Relaxed crystal structures

InSbS4 (P2/m), relaxed in r2SCAN:
{"group": "P2/m", "cell": {"a": 6.407, "b": 3.678, "c": 6.206, "beta": 89.99}, "sites": [["In", "1a", 0, 0, 0], ["Sb", "1e", 0.5, 0.5, 0], ["S", "2m", 0.3442, 0, 0.2394], ["S", "2n", 0.1819, 0.5, 0.7677]]}

InSbS4 (I-4), relaxed in r2SCAN:
{"group": "I-4", "cell": {"a": 5.926, "c": 9.881}, "sites": [["In", "2a", 0, 0, 0], ["Sb", "2c", 0, 0.5, 0.25], ["S", "8g", 0.2295, 0.2545, 0.3767]]}
